Relaxed crystal structures

MgZn3O4 (Cm), relaxed in HSE06:
{"group": "Cm", "cell": {"a": 11.811, "b": 3.259, "c": 5.626, "beta": 118.45}, "sites": [["Mg", "2a", 0, 0, 0], ["Zn", "2a", 0.2479, 0, 0.9105], ["Zn", "2a", 0.4989, 0, 0.4958], ["Zn", "2a", 0.7483, 0, 0.4152], ["O", "2a", 0.0567, 0, 0.723], ["O", "2a", 0.3066, 0, 0.3049], ["O", "2a", 0.5569, 0, 0.2199], ["O", "2a", 0.8099, 0, 0.8089]]}

Ag3VO4 (C2/c), relaxed in HSE06:
{"group": "C2/c", "cell": {"a": 10.678, "b": 5.085, "c": 10.191, "beta": 116.95}, "sites": [["Ag", "4a", 0, 0, 0], ["Ag", "8f", 0.2464, 0.4702, 0.1037], ["V", "4e", 0, 0.5612, 0.25], ["O", "8f", 0.0988, 0.366, 0.3938], ["O", "8f", 0.1074, 0.2438, 0.7036]]}

Li3PaO4 (I4/mmm), relaxed in HSE06:
{"group": "I4/mmm", "cell": {"a": 4.503, "c": 8.377}, "sites": [["Li", "2a", 0, 0, 0], ["Li", "4d", 0, 0.5, 0.25], ["Pa", "2b", 0, 0, 0.5], ["O", "4c", 0, 0.5, 0], ["O", "4e", 0, 0, 0.2586]]}

Na3PaO4 (I4/mmm), relaxed in HSE06:
{"group": "I4/mmm", "cell": {"a": 4.653, "c": 10.094}, "sites": [["Na", "2a", 0, 0, 0], ["Na", "4d", 0, 0.5, 0.25], ["Pa", "2b", 0, 0, 0.5], ["O", "4c", 0, 0.5, 0], ["O", "4e", 0, 0, 0.3016]]}

Na3BiO4 (P2/c), relaxed in HSE06:
{"group": "P2/c", "cell": {"a": 5.865, "b": 6.694, "c": 5.643, "beta": 109.8}, "sites": [["Na", "2e", 0, 0.1027, 0.25], ["Na", "2e", 0, 0.6287, 0.25], ["Na", "2f", 0.5, 0.8826, 0.25], ["Bi", "2f", 0.5, 0.365, 0.25], ["O", "4g", 0.2663, 0.1575, 0.0353], ["O", "4g", 0.2958, 0.4009, 0.5016]]}

MgZn3O4 (Pmn21), relaxed in HSE06:
{"group": "Pmn2_1", "cell": {"a": 6.506, "b": 5.635, "c": 5.196}, "sites": [["Mg", "2a", 0, 0.8339, 0], ["Zn", "2a", 0, 0.1687, 0.5002], ["Zn", "4b", 0.25, 0.334, 0], ["O", "2a", 0, 0.8339, 0.3803], ["O", "2a", 0, 0.1653, 0.883], ["O", "4b", 0.2516, 0.3323, 0.3829]]}
